Relaxed structures from a DFT study of interstitial C near the interface of SiO2 on 4H-SiC(11-20)

They can include metastable forms and reference structures, such as a clean host or a free molecule. Learned potentials proposed many of the starting structures, and made any amorphous part.

A periodic cell (C81H4O57Si106), relaxed in r2SCAN:
248
Lattice="10.6618 0 0 0 10.0772 0 0.455 0.5969 26.1351" pbc="T T T"
C 8.089 2.115 0.537
Si 2.791 0.161 0.644
C 2.786 2.081 0.642
C 6.409 9.518 0.627
Si 8.111 0.213 0.721
Si 4.562 5.179 0.716
C 4.543 7.073 0.65
C 10.042 7.224 0.734
Si 6.336 7.621 0.66
Si 0.993 2.636 0.808
Si 6.316 2.725 0.78
C 0.924 4.533 0.797
C 6.329 4.597 0.825
Si 9.914 5.355 0.792
C 1.077 9.514 0.771
Si 1.166 7.67 0.894
Si 5.446 0.147 2.175
Si 0.12 0.17 2.238
Si 3.687 2.67 2.211
Si 9.009 2.73 2.154
C 3.682 4.553 2.246
C 7.267 7.107 2.219
Si 9.044 7.771 2.233
C 3.674 9.614 2.205
C 9.009 9.657 2.235
C 5.453 2.037 2.269
C 0.103 2.054 2.292
C 9.023 4.621 2.276
Si 1.91 5.163 2.299
Si 7.245 5.224 2.315
Si 3.718 7.709 2.252
C 1.981 7.033 2.374
C 8.132 2.086 3.735
C 6.361 9.613 3.732
Si 2.806 0.164 3.759
Si 8.13 0.192 3.768
C 2.796 2.057 3.762
Si 1.014 2.678 3.814
Si 6.351 2.679 3.794
C 1.021 4.559 3.828
C 6.353 4.569 3.82
Si 4.583 5.198 3.788
Si 9.914 5.211 3.811
C 4.616 7.096 3.776
C 9.92 7.113 3.781
Si 1.041 7.717 3.829
Si 6.384 7.73 3.768
C 1.032 9.607 3.771
Si 0.145 0.163 5.318
Si 5.476 0.162 5.294
C 0.138 2.054 5.343
C 5.474 2.055 5.328
Si 3.695 2.679 5.309
Si 9.027 2.689 5.305
C 3.699 4.57 5.325
C 9.029 4.576 5.337
Si 1.925 5.199 5.346
Si 7.253 5.204 5.341
C 7.264 7.1 5.31
Si 3.712 7.72 5.315
Si 9.035 7.73 5.317
C 3.701 9.608 5.296
C 9.025 9.621 5.304
C 1.934 7.094 5.35
Si 2.819 0.161 6.843
Si 8.146 0.167 6.848
C 2.815 2.056 6.849
C 4.603 7.094 6.848
Si 6.376 7.722 6.848
C 6.371 9.61 6.835
C 8.145 2.06 6.852
Si 1.037 2.679 6.877
Si 6.368 2.68 6.867
C 1.041 4.568 6.88
C 6.372 4.57 6.873
Si 4.598 5.2 6.863
Si 9.929 5.203 6.865
C 9.932 7.1 6.85
Si 1.048 7.721 6.874
C 1.04 9.609 6.853
C 0.155 2.055 8.422
C 5.488 2.056 8.407
Si 3.711 2.678 8.389
Si 9.041 2.681 8.4
C 3.717 4.567 8.402
C 9.045 4.569 8.396
Si 1.942 5.197 8.41
Si 7.269 5.201 8.402
C 1.944 7.092 8.402
C 7.272 7.096 8.384
Si 3.72 7.719 8.39
Si 9.046 7.723 8.383
C 3.712 9.606 8.371
C 9.041 9.611 8.382
Si 0.157 10.238 8.396
Si 5.487 10.238 8.384
C 2.831 2.052 9.919
C 8.158 2.057 9.947
C 1.06 4.562 9.949
C 6.39 4.566 9.942
Si 4.615 5.198 9.941
Si 9.947 5.198 9.92
C 4.617 7.089 9.919
C 9.948 7.094 9.912
Si 1.064 7.717 9.934
Si 6.387 7.723 9.92
C 1.053 9.607 9.927
C 6.381 9.61 9.919
Si 2.835 10.231 9.919
Si 8.155 10.239 9.923
Si 1.056 2.674 9.964
Si 6.38 2.677 9.953
Si 9.062 7.731 11.431
C 3.715 9.601 11.432
C 5.505 2.058 11.505
C 10.823 2.053 11.527
Si 3.72 2.669 11.457
Si 9.058 2.678 11.484
C 3.742 4.557 11.485
C 9.067 4.566 11.453
Si 1.973 5.18 11.48
Si 7.286 5.203 11.469
C 1.966 7.076 11.463
C 7.292 7.098 11.454
Si 3.745 7.718 11.465
C 9.053 9.616 11.452
Si 5.486 10.236 11.47
Si 10.833 10.232 11.47
C 2.791 2.011 12.93
Si 9.991 5.209 12.943
C 1.107 4.556 13.047
C 6.419 4.577 13.027
Si 4.632 5.195 13.04
C 4.63 7.075 12.999
C 9.978 7.096 12.959
Si 1.107 7.715 12.986
Si 6.388 7.752 12.973
C 1.064 9.585 12.989
C 6.386 9.631 12.993
Si 2.859 10.197 13.031
Si 8.141 10.238 12.988
C 8.192 2.061 13.055
Si 1.077 2.655 13.081
Si 6.41 2.685 13.061
Si 3.68 2.572 14.42
Si 9.031 7.74 14.411
Si 9.079 2.725 14.544
C 9.088 4.623 14.469
Si 7.313 5.292 14.5
C 7.315 7.149 14.532
Si 3.775 7.828 14.534
C 3.738 9.601 14.465
C 9.073 9.567 14.467
Si 10.822 10.14 14.508
C 5.457 2.029 14.553
C 3.787 4.48 14.602
Si 2.044 5.211 14.574
C 2.026 7.086 14.556
Si 5.418 10.201 14.568
C 10.83 1.97 14.716
H 8.557 9.911 15.372
H 3.125 2.161 15.682
O 10.047 7.001 15.738
O 0.97 4.882 15.819
O 4.744 7.299 15.798
O 0.688 9.273 15.822
O 6.251 9.458 15.814
O 5.57 2.67 15.874
O 6.468 5.004 15.866
Si 10.056 5.282 15.867
Si 1.028 7.719 15.949
O 8.355 2.493 16.018
Si 5.039 4.239 16.017
Si 6.29 7.823 15.975
C 0.713 1.998 16.163
O 1.674 1.381 16.525
O 10.667 2.617 17.131
O 9.325 4.791 17.217
Si 9.138 3.159 17.274
O 1.365 7.208 17.421
O 6.95 7.415 17.404
O 4.47 4.538 17.49
O 8.551 2.764 18.675
Si 7.118 8.014 18.901
O 8.55 8.776 18.944
Si 1.636 7.669 18.955
O 3.209 8.023 19.003
Si 4.528 4.181 19.057
O 5.792 8.914 19.142
O 3.752 2.817 19.325
O 0.564 8.84 19.271
O 6.062 4.02 19.54
O 3.71 10.397 19.553
Si 4.303 8.938 19.765
O 3.78 5.33 19.909
Si 9.786 9.257 19.883
O 9.648 0.769 19.965
O 1.407 6.455 20.002
Si 9.001 2.208 20.122
O 7.187 6.942 20.099
Si 3.191 1.642 20.247
O 1.588 1.791 20.327
O 10.093 3.158 20.832
O 7.602 2.254 20.922
Si 2.494 5.599 20.859
Si 6.706 3.604 20.972
Si 0.933 2.865 21.339
O 1.775 4.247 21.345
O 4.377 8.541 21.328
O 9.716 8.7 21.386
O 7.643 4.81 21.464
Si 7.188 6.343 21.601
O 3.658 1.645 21.795
O 5.523 3.388 22.024
O 3.047 6.423 22.143
O 5.703 6.45 22.226
Si 4.366 7.335 22.405
O 8.226 7.03 22.625
Si 4.84 2.13 22.759
O 0.982 2.251 22.848
Si 8.998 8.433 22.799
O 5.851 0.914 22.996
O 7.93 9.575 23.169
Si 7.139 0.673 23.941
O 4.37 7.945 23.895
O 10.142 8.329 23.945
O 8.033 2.028 23.955
O 10.013 3.758 24.061
O 4.333 2.668 24.175
Si 0.827 3.121 24.201
O 2.176 4.036 24.374
O 7.577 4.568 24.446
Si 8.617 3.3 24.765
Si 3.57 3.641 25.183
Si 3.947 8.362 25.385
Si 10.302 8.991 25.406
O 6.446 10.475 25.404
O 4.321 5.053 25.529
Si 7.762 5.792 25.52
O 7.443 7.414 25.459
O 0.968 9.964 25.54
O 3.856 9.998 25.501
O 9.145 10.12 25.534
O 0.731 2.453 25.676
H 6.001 2.892 25.746
O 9.373 5.646 25.69
O 2.463 7.742 25.709
H 1.904 5.519 26.058

A periodic cell (C81H4O57Si106, charge -2), relaxed in r2SCAN:
248
Lattice="10.6618 0 0 0 10.0772 0 0.455 0.5969 26.1351" pbc="T T T"
C 8.086 2.122 0.527
Si 2.79 0.164 0.624
C 2.781 2.087 0.632
C 4.539 7.079 0.636
Si 6.333 7.629 0.648
C 6.406 9.526 0.619
Si 8.108 0.22 0.712
Si 4.561 5.186 0.706
C 10.038 7.232 0.72
Si 0.989 2.642 0.791
Si 6.315 2.733 0.768
C 0.92 4.54 0.782
C 6.328 4.605 0.812
Si 9.911 5.363 0.78
C 1.073 9.52 0.75
Si 1.161 7.676 0.88
Si 9.006 2.735 2.141
Si 0.118 0.177 2.22
Si 5.445 0.153 2.165
Si 3.684 2.675 2.197
C 3.681 4.559 2.231
C 7.266 7.114 2.204
Si 3.717 7.716 2.237
Si 9.042 7.778 2.22
C 3.673 9.62 2.185
C 9.008 9.664 2.221
C 5.451 2.043 2.254
C 0.099 2.06 2.272
C 9.021 4.628 2.26
Si 1.908 5.171 2.283
Si 7.244 5.231 2.303
C 1.98 7.04 2.356
Si 2.805 0.17 3.743
C 2.794 2.063 3.742
C 8.129 2.092 3.718
C 1.031 9.613 3.747
C 6.361 9.62 3.717
Si 8.13 0.199 3.757
Si 1.012 2.684 3.793
Si 6.35 2.686 3.782
C 1.02 4.566 3.807
C 6.352 4.576 3.803
Si 4.582 5.204 3.775
Si 9.913 5.217 3.799
C 4.617 7.103 3.756
C 9.92 7.119 3.763
Si 1.041 7.724 3.814
Si 6.384 7.736 3.756
Si 0.145 0.17 5.3
Si 5.476 0.169 5.284
C 0.136 2.061 5.31
C 5.473 2.062 5.309
Si 3.695 2.685 5.293
Si 9.025 2.695 5.293
C 3.699 4.576 5.305
C 9.029 4.582 5.318
Si 1.925 5.206 5.33
Si 7.253 5.21 5.331
C 1.935 7.101 5.326
C 7.265 7.106 5.292
Si 3.713 7.726 5.301
Si 9.036 7.737 5.306
C 3.701 9.614 5.272
C 9.025 9.628 5.286
Si 2.82 0.167 6.826
Si 8.147 0.174 6.84
C 2.814 2.063 6.821
C 8.143 2.068 6.832
Si 1.035 2.686 6.846
C 4.605 7.1 6.825
C 9.933 7.107 6.83
Si 6.378 7.728 6.838
C 1.041 9.615 6.823
C 6.372 9.616 6.816
Si 6.368 2.686 6.856
C 1.042 4.575 6.85
C 6.372 4.576 6.854
Si 4.598 5.207 6.851
Si 9.929 5.209 6.855
Si 1.05 7.728 6.857
C 3.715 9.611 8.343
C 0.153 2.062 8.361
C 5.489 2.062 8.384
Si 3.711 2.684 8.373
Si 9.041 2.686 8.394
C 3.717 4.574 8.377
C 9.045 4.576 8.377
Si 1.942 5.206 8.391
Si 7.27 5.206 8.395
C 1.946 7.1 8.372
C 7.274 7.102 8.363
Si 3.722 7.725 8.375
Si 9.049 7.731 8.376
C 9.042 9.62 8.364
Si 0.159 10.247 8.376
Si 5.489 10.244 8.376
C 2.829 2.058 9.882
C 8.154 2.066 9.932
Si 1.048 2.682 9.909
Si 6.382 2.681 9.947
C 1.06 4.573 9.909
C 6.39 4.572 9.923
Si 4.616 5.202 9.931
Si 9.946 5.203 9.917
C 4.621 7.092 9.892
C 9.948 7.103 9.893
Si 1.066 7.727 9.917
Si 6.39 7.728 9.912
C 1.055 9.612 9.889
C 6.386 9.615 9.898
Si 2.835 10.238 9.901
Si 8.159 10.251 9.924
C 10.819 2.067 11.405
Si 3.722 2.67 11.439
C 9.063 4.573 11.439
C 1.97 7.082 11.426
C 7.293 7.102 11.435
Si 3.745 7.72 11.447
Si 9.065 7.747 11.43
C 3.726 9.6 11.397
C 9.053 9.632 11.442
Si 10.838 10.255 11.448
C 5.507 2.063 11.481
Si 9.056 2.678 11.505
C 3.74 4.56 11.458
Si 1.967 5.188 11.459
Si 7.285 5.204 11.467
Si 5.493 10.242 11.462
C 2.787 2.011 12.871
Si 9.991 5.214 12.945
C 9.978 7.109 12.938
C 1.071 9.586 12.939
Si 1.044 2.64 12.997
C 1.103 4.566 12.99
C 6.412 4.578 13.016
Si 4.623 5.179 13.036
C 4.633 7.067 12.974
Si 1.107 7.733 12.96
Si 6.394 7.753 12.966
C 6.396 9.635 12.979
Si 2.844 10.203 12.992
Si 8.16 10.271 13.015
C 8.177 2.087 13.099
Si 6.403 2.682 13.069
C 10.864 1.978 14.417
Si 3.578 2.531 14.433
Si 9.052 7.769 14.41
C 3.733 9.597 14.42
C 5.385 2.022 14.545
C 9.099 4.639 14.468
Si 2.015 5.195 14.546
Si 7.334 5.279 14.495
C 2.029 7.079 14.513
C 7.326 7.149 14.515
Si 3.762 7.823 14.499
C 9.105 9.586 14.474
Si 5.406 10.197 14.547
Si 10.854 10.27 14.472
Si 9.247 2.717 14.623
C 3.755 4.447 14.593
H 8.605 9.937 15.385
H 2.902 2.101 15.659
O 10.064 7.052 15.714
O 0.797 9.317 15.717
O 0.967 4.931 15.799
O 6.438 4.997 15.831
O 4.735 7.296 15.765
O 6.231 9.45 15.797
O 5.541 2.648 15.871
Si 10.052 5.303 15.879
Si 1.04 7.758 15.897
Si 6.283 7.814 15.943
Si 5.021 4.22 15.997
O 8.758 2.511 16.182
O 9.331 4.895 17.233
O 1.378 7.284 17.391
O 6.92 7.393 17.383
Si 9.465 3.23 17.517
O 4.463 4.522 17.479
C 0.866 0.922 17.615
O 2.007 0.98 17.625
O 10.917 2.958 17.988
O 8.409 2.897 18.716
Si 1.617 7.68 18.938
Si 7.11 7.984 18.874
O 8.542 8.731 18.92
Si 4.492 4.175 19.042
O 3.183 8.067 19.028
O 5.79 8.885 19.135
O 0.543 8.815 19.335
O 3.691 2.835 19.351
O 6.007 4.022 19.568
O 3.814 10.423 19.652
Si 4.316 8.931 19.78
O 9.561 0.773 19.945
O 3.757 5.343 19.885
Si 9.75 9.278 19.856
O 1.392 6.45 19.973
Si 8.956 2.241 20.07
O 7.16 6.928 20.095
Si 3.173 1.646 20.272
O 1.571 1.707 20.397
Si 2.46 5.576 20.822
O 7.571 2.229 20.943
O 10.032 3.111 20.92
Si 6.702 3.588 20.961
Si 0.892 2.837 21.319
O 1.742 4.224 21.316
O 4.397 8.495 21.336
O 9.656 8.727 21.375
O 7.647 4.796 21.452
Si 7.176 6.32 21.586
O 3.636 1.704 21.828
O 5.545 3.413 22.064
O 3.025 6.385 22.128
O 5.696 6.403 22.24
Si 4.352 7.282 22.392
O 8.201 7.022 22.623
Si 4.839 2.158 22.762
Si 8.965 8.433 22.78
O 0.982 2.252 22.855
O 5.828 0.92 23.003
O 7.894 9.557 23.197
Si 7.12 0.68 23.932
O 4.351 7.905 23.886
O 10.118 8.33 23.929
O 8.029 2.025 23.955
O 10.011 3.774 24.069
O 4.344 2.674 24.196
Si 0.826 3.128 24.185
O 2.173 4.049 24.372
O 7.574 4.57 24.439
Si 8.614 3.302 24.75
Si 3.565 3.652 25.176
O 7.435 7.42 25.448
Si 3.94 8.354 25.365
Si 10.295 8.994 25.384
O 6.435 10.494 25.405
O 4.315 5.064 25.522
Si 7.758 5.799 25.505
O 0.966 9.962 25.517
O 3.848 9.991 25.481
O 9.146 10.128 25.528
O 0.732 2.457 25.663
H 6.002 2.906 25.733
O 9.367 5.663 25.677
O 2.455 7.74 25.698
H 1.896 5.525 26.041

A periodic cell (C81H4O57Si106, charge -1, net moment 1 μB), relaxed in r2SCAN:
248
Lattice="10.6618 0 0 0 10.0772 0 0.455 0.5969 26.1351" pbc="T T T"
C 8.084 2.12 0.526
Si 2.789 0.164 0.631
C 2.78 2.086 0.635
C 4.54 7.077 0.639
C 6.405 9.523 0.618
Si 8.107 0.217 0.712
Si 4.56 5.184 0.708
C 10.038 7.229 0.721
Si 6.333 7.626 0.65
Si 0.989 2.642 0.801
Si 6.312 2.73 0.771
C 0.92 4.539 0.786
C 6.327 4.602 0.815
Si 9.91 5.36 0.783
C 1.073 9.518 0.756
Si 1.162 7.674 0.883
Si 9.005 2.733 2.145
Si 0.117 0.174 2.226
Si 5.443 0.151 2.167
Si 3.683 2.674 2.202
C 3.68 4.557 2.233
C 7.265 7.111 2.206
Si 3.716 7.714 2.242
Si 9.042 7.775 2.224
C 3.671 9.618 2.19
C 9.007 9.662 2.222
C 5.45 2.04 2.256
C 0.098 2.057 2.278
C 9.02 4.625 2.263
Si 1.907 5.168 2.288
Si 7.243 5.228 2.306
C 1.979 7.037 2.359
Si 2.803 0.167 3.748
C 2.792 2.06 3.747
C 8.128 2.089 3.72
C 6.359 9.616 3.719
Si 8.128 0.196 3.759
Si 1.011 2.682 3.799
Si 6.348 2.683 3.784
C 1.019 4.563 3.812
C 6.351 4.573 3.807
Si 4.581 5.202 3.778
Si 9.912 5.214 3.802
C 4.615 7.1 3.761
C 9.918 7.116 3.767
Si 1.04 7.721 3.817
Si 6.382 7.733 3.759
C 1.03 9.61 3.754
Si 0.143 0.167 5.305
Si 5.474 0.165 5.286
C 0.134 2.057 5.317
C 5.471 2.058 5.312
Si 3.693 2.682 5.297
Si 9.024 2.691 5.295
C 3.698 4.573 5.309
C 9.027 4.579 5.322
Si 1.924 5.202 5.333
Si 7.252 5.206 5.333
C 1.933 7.097 5.332
C 7.263 7.103 5.296
Si 3.711 7.723 5.304
Si 9.034 7.733 5.309
C 3.7 9.61 5.278
C 9.023 9.624 5.289
Si 2.818 0.163 6.83
Si 8.145 0.169 6.84
C 2.813 2.058 6.827
C 8.142 2.063 6.834
C 4.603 7.096 6.831
C 9.931 7.103 6.835
Si 6.376 7.724 6.84
C 1.039 9.611 6.831
C 6.37 9.612 6.82
Si 1.034 2.682 6.852
Si 6.366 2.682 6.857
C 1.04 4.571 6.857
C 6.37 4.572 6.858
Si 4.597 5.203 6.852
Si 9.927 5.205 6.856
Si 1.047 7.724 6.861
C 0.152 2.057 8.372
C 5.486 2.058 8.389
Si 3.709 2.679 8.375
Si 9.039 2.681 8.39
C 3.716 4.569 8.382
C 9.043 4.571 8.381
Si 1.941 5.201 8.393
Si 7.268 5.202 8.395
C 1.944 7.095 8.38
C 7.272 7.097 8.368
Si 3.719 7.72 8.378
Si 9.046 7.726 8.377
C 3.713 9.607 8.351
C 9.04 9.614 8.369
Si 0.157 10.242 8.381
Si 5.487 10.24 8.377
C 2.827 2.053 9.89
C 8.151 2.059 9.93
Si 1.048 2.676 9.916
Si 6.378 2.676 9.945
C 1.059 4.567 9.917
C 6.389 4.567 9.927
Si 4.614 5.197 9.931
Si 9.946 5.199 9.914
C 4.618 7.088 9.9
C 9.946 7.097 9.899
Si 1.064 7.722 9.92
Si 6.387 7.723 9.913
C 1.052 9.607 9.901
C 6.382 9.61 9.904
Si 2.832 10.233 9.905
Si 8.156 10.243 9.922
C 10.819 2.061 11.425
Si 3.717 2.665 11.441
C 9.063 4.566 11.442
C 1.967 7.078 11.437
C 7.29 7.096 11.441
Si 3.743 7.716 11.45
Si 9.062 7.739 11.429
C 3.721 9.596 11.409
C 9.052 9.622 11.446
C 5.502 2.057 11.486
Si 9.054 2.671 11.486
C 3.739 4.556 11.464
Si 1.967 5.184 11.46
Si 7.284 5.199 11.464
Si 5.489 10.236 11.463
Si 10.836 10.246 11.456
C 2.785 2.007 12.885
Si 9.993 5.208 12.938
C 9.976 7.099 12.946
Si 1.044 2.636 13.011
C 1.105 4.562 13.001
C 6.414 4.572 13.018
Si 4.626 5.177 13.031
C 4.629 7.064 12.983
Si 1.104 7.728 12.966
Si 6.389 7.748 12.966
C 1.065 9.583 12.963
C 6.391 9.629 12.986
Si 2.844 10.196 13.002
Si 8.154 10.252 13.006
C 8.168 2.073 13.074
Si 6.394 2.677 13.063
Si 3.59 2.531 14.433
Si 9.045 7.756 14.409
C 3.73 9.594 14.437
C 10.852 1.977 14.454
Si 9.215 2.695 14.546
C 9.096 4.62 14.472
Si 2.034 5.195 14.542
Si 7.327 5.277 14.49
C 2.025 7.08 14.529
C 7.323 7.142 14.521
Si 3.765 7.821 14.509
C 9.099 9.575 14.48
Si 10.846 10.255 14.496
C 5.392 2.018 14.552
C 3.767 4.448 14.596
Si 5.406 10.193 14.553
H 8.578 9.916 15.383
H 2.921 2.103 15.663
O 10.065 7.014 15.731
O 0.996 4.889 15.807
O 6.463 4.981 15.847
Si 10.088 5.279 15.847
O 4.739 7.289 15.776
O 0.761 9.324 15.783
O 6.236 9.449 15.805
O 5.542 2.648 15.88
Si 1.043 7.762 15.914
Si 6.285 7.814 15.949
Si 5.03 4.224 15.998
O 8.634 2.436 16.103
O 9.461 4.761 17.238
C 0.774 1.527 17.341
Si 9.311 3.139 17.384
O 1.381 7.254 17.397
O 6.936 7.398 17.388
O 4.474 4.539 17.48
O 1.864 1.152 17.605
O 10.882 2.682 17.703
O 8.502 2.83 18.714
Si 1.63 7.698 18.929
Si 7.112 7.994 18.878
O 8.543 8.754 18.932
Si 4.51 4.195 19.044
O 3.196 8.07 19.014
O 5.798 8.901 19.141
O 3.704 2.854 19.341
O 0.549 8.854 19.275
O 6.032 4.019 19.558
O 3.787 10.432 19.598
Si 4.316 8.95 19.771
O 9.606 0.778 19.927
O 3.77 5.358 19.891
Si 9.766 9.266 19.865
O 1.4 6.479 19.979
Si 8.964 2.218 20.13
O 7.18 6.924 20.083
Si 3.179 1.657 20.248
O 1.573 1.767 20.358
Si 2.477 5.611 20.833
O 7.571 2.244 20.945
O 10.066 3.135 20.873
Si 6.688 3.604 20.979
Si 0.919 2.864 21.342
O 1.749 4.257 21.316
O 4.387 8.534 21.332
O 9.695 8.731 21.38
O 7.641 4.804 21.462
Si 7.182 6.337 21.586
O 3.636 1.685 21.805
O 5.52 3.409 22.054
O 3.034 6.419 22.13
O 5.699 6.437 22.22
Si 4.36 7.322 22.396
O 8.217 7.035 22.608
Si 4.826 2.145 22.763
Si 8.982 8.442 22.787
O 0.987 2.261 22.855
O 5.834 0.922 22.993
O 7.909 9.575 23.169
Si 7.124 0.681 23.933
O 8.025 2.032 23.947
O 4.364 7.931 23.888
O 10.128 8.335 23.932
O 10.007 3.765 24.057
O 4.324 2.665 24.186
Si 0.824 3.134 24.199
O 2.171 4.051 24.371
O 7.574 4.573 24.436
Si 8.611 3.303 24.757
Si 3.562 3.65 25.181
O 7.438 7.418 25.447
Si 3.943 8.361 25.374
Si 10.296 8.995 25.394
O 6.437 10.485 25.399
O 4.318 5.06 25.52
Si 7.759 5.797 25.511
O 0.963 9.967 25.524
O 3.85 9.997 25.487
O 9.141 10.126 25.523
O 0.728 2.459 25.669
H 6 2.902 25.733
O 9.369 5.654 25.678
O 2.457 7.744 25.696
H 1.898 5.524 26.046

A periodic cell (C81H4O57Si106, charge -1, net moment 1 μB), relaxed in r2SCAN:
248
Lattice="10.6618 0 0 0 10.0772 0 0.455 0.5969 26.1351" pbc="T T T"
C 8.09 2.122 0.526
Si 2.792 0.165 0.632
C 2.786 2.086 0.628
C 4.542 7.078 0.638
C 6.411 9.524 0.612
Si 8.112 0.218 0.711
Si 4.562 5.184 0.706
C 10.043 7.23 0.726
Si 6.335 7.629 0.652
Si 0.994 2.643 0.796
Si 6.317 2.732 0.768
C 0.922 4.539 0.783
C 6.329 4.604 0.813
Si 9.913 5.362 0.783
C 1.077 9.52 0.757
Si 1.166 7.676 0.884
Si 9.009 2.735 2.143
Si 0.12 0.175 2.226
Si 5.446 0.153 2.162
Si 3.686 2.674 2.199
C 3.681 4.558 2.232
C 7.267 7.112 2.207
Si 3.718 7.714 2.242
Si 9.044 7.777 2.225
C 3.674 9.619 2.19
C 9.01 9.663 2.221
C 5.452 2.042 2.253
C 0.102 2.059 2.275
C 9.022 4.626 2.263
Si 1.909 5.169 2.287
Si 7.245 5.229 2.305
C 1.981 7.038 2.361
Si 2.805 0.168 3.748
C 2.794 2.061 3.745
C 8.13 2.09 3.718
C 6.36 9.618 3.716
Si 8.13 0.197 3.757
Si 1.012 2.683 3.798
Si 6.35 2.684 3.782
C 1.02 4.564 3.811
C 6.351 4.574 3.806
Si 4.581 5.202 3.777
Si 9.913 5.216 3.802
C 4.616 7.101 3.762
C 9.919 7.118 3.769
Si 1.041 7.722 3.819
Si 6.383 7.734 3.759
C 1.031 9.611 3.755
Si 0.143 0.168 5.305
Si 5.474 0.166 5.284
C 0.135 2.058 5.316
C 5.471 2.059 5.309
Si 3.693 2.683 5.296
Si 9.024 2.693 5.292
C 3.698 4.574 5.309
C 9.027 4.58 5.321
Si 1.923 5.203 5.334
Si 7.251 5.208 5.332
C 1.933 7.098 5.334
C 7.263 7.104 5.296
Si 3.71 7.723 5.306
Si 9.034 7.734 5.309
C 3.699 9.611 5.28
C 9.023 9.625 5.289
Si 2.816 0.164 6.832
Si 8.144 0.17 6.839
C 2.811 2.06 6.827
C 8.14 2.064 6.829
C 4.601 7.097 6.833
C 9.93 7.103 6.837
Si 6.374 7.725 6.841
C 1.038 9.612 6.833
C 6.369 9.613 6.819
Si 1.033 2.683 6.853
Si 6.364 2.683 6.853
C 1.039 4.572 6.858
C 6.369 4.573 6.857
Si 4.595 5.203 6.853
Si 9.926 5.206 6.856
Si 1.046 7.725 6.863
C 0.149 2.058 8.374
C 5.483 2.058 8.383
Si 3.706 2.68 8.376
Si 9.036 2.682 8.384
C 3.713 4.57 8.383
C 9.041 4.572 8.38
Si 1.938 5.202 8.395
Si 7.266 5.203 8.395
C 1.941 7.096 8.383
C 7.269 7.098 8.37
Si 3.716 7.721 8.381
Si 9.044 7.727 8.378
C 3.709 9.608 8.355
C 9.037 9.614 8.368
Si 0.154 10.243 8.383
Si 5.484 10.241 8.375
C 2.821 2.054 9.892
C 8.147 2.059 9.918
Si 1.043 2.677 9.921
Si 6.373 2.677 9.937
C 1.056 4.568 9.92
C 6.385 4.568 9.927
Si 4.61 5.198 9.933
Si 9.943 5.199 9.914
C 4.613 7.09 9.905
C 9.943 7.097 9.9
Si 1.06 7.723 9.924
Si 6.383 7.724 9.915
C 1.048 9.608 9.907
C 6.378 9.611 9.904
Si 2.827 10.234 9.91
Si 8.152 10.243 9.92
C 10.816 2.062 11.433
Si 3.705 2.667 11.443
C 9.061 4.567 11.439
C 1.961 7.081 11.443
C 7.286 7.097 11.443
Si 9.059 7.737 11.432
C 3.713 9.598 11.418
C 9.048 9.619 11.445
C 5.487 2.058 11.471
Si 9.049 2.671 11.469
C 3.734 4.558 11.466
Si 1.962 5.184 11.464
Si 7.282 5.2 11.465
Si 3.736 7.717 11.456
Si 5.482 10.238 11.46
Si 10.831 10.247 11.464
C 2.777 2.013 12.903
Si 9.988 5.208 12.941
C 8.147 2.064 13.024
Si 1.028 2.639 13.033
Si 6.387 2.676 13.035
C 1.101 4.563 13.008
C 6.411 4.573 13.018
Si 4.625 5.182 13.032
C 4.622 7.07 12.992
C 9.973 7.099 12.951
Si 1.099 7.73 12.974
Si 6.385 7.748 12.969
C 1.056 9.589 12.979
C 6.382 9.627 12.982
Si 2.836 10.202 13.013
Si 8.147 10.245 13.001
Si 3.614 2.56 14.422
Si 9.04 7.739 14.42
C 5.407 2.026 14.528
C 10.791 1.978 14.462
Si 9.144 2.687 14.499
C 9.084 4.615 14.464
Si 2.039 5.195 14.545
Si 7.32 5.28 14.498
C 2.019 7.085 14.537
C 7.314 7.146 14.523
Si 3.76 7.827 14.523
C 3.724 9.608 14.459
C 9.085 9.561 14.486
Si 5.412 10.201 14.548
Si 10.818 10.253 14.514
C 3.775 4.453 14.592
H 8.56 9.908 15.385
O 10.056 6.974 15.747
O 2.902 2.188 15.835
O 5.618 2.679 15.828
O 1.017 4.876 15.809
O 4.735 7.306 15.791
O 0.762 9.327 15.806
O 6.235 9.459 15.803
O 6.452 5.028 15.86
Si 10.097 5.205 15.861
Si 1.018 7.749 15.921
H 2.841 1.239 16.011
O 8.446 2.412 15.984
Si 5.04 4.224 15.998
Si 6.286 7.823 15.957
Si 9.338 2.902 17.247
O 9.538 4.557 17.226
C 10.79 1.729 17.291
O 1.373 7.243 17.4
O 6.946 7.437 17.403
O 4.478 4.532 17.478
O 1.213 1.602 17.723
O 8.595 2.613 18.636
Si 1.628 7.679 18.932
Si 7.117 8.046 18.892
O 8.539 8.827 18.948
Si 4.527 4.191 19.039
O 3.203 8.027 19.013
O 5.784 8.934 19.144
O 0.56 8.848 19.279
O 3.762 2.828 19.351
O 6.061 4.047 19.534
O 3.693 10.407 19.541
Si 4.294 8.953 19.76
O 3.772 5.337 19.895
Si 9.785 9.24 19.908
O 1.393 6.455 19.971
Si 9.002 2.186 20.127
O 7.2 6.986 20.107
O 9.655 0.735 20.156
Si 3.192 1.65 20.255
O 1.595 1.791 20.373
O 10.09 3.175 20.808
Si 2.481 5.611 20.833
O 7.598 2.28 20.915
Si 6.706 3.627 20.958
Si 0.92 2.883 21.339
O 1.765 4.265 21.346
O 4.372 8.569 21.329
O 9.714 8.575 21.372
O 7.639 4.833 21.456
Si 7.17 6.361 21.596
O 3.679 1.633 21.798
O 5.528 3.404 22.021
O 3.022 6.449 22.117
O 5.672 6.449 22.194
Si 4.347 7.348 22.386
O 8.169 7.031 22.673
Si 4.858 2.139 22.75
O 0.965 2.268 22.849
Si 8.994 8.409 22.796
O 5.877 0.928 22.985
O 7.965 9.596 23.139
Si 7.166 0.681 23.925
O 8.056 2.038 23.946
O 4.364 7.943 23.883
O 10.138 8.316 23.944
O 10.017 3.789 24.065
O 4.343 2.671 24.168
Si 0.827 3.14 24.196
O 2.183 4.044 24.364
O 7.576 4.573 24.438
Si 8.623 3.313 24.76
Si 3.576 3.644 25.172
O 7.439 7.424 25.449
Si 3.946 8.366 25.373
Si 10.302 8.993 25.398
O 6.459 10.477 25.383
O 4.324 5.057 25.517
Si 7.759 5.802 25.508
O 0.967 9.967 25.525
O 3.858 10.002 25.488
O 9.146 10.124 25.522
O 0.732 2.46 25.665
H 6.006 2.898 25.731
O 9.368 5.662 25.68
O 2.462 7.748 25.697
H 1.901 5.525 26.043
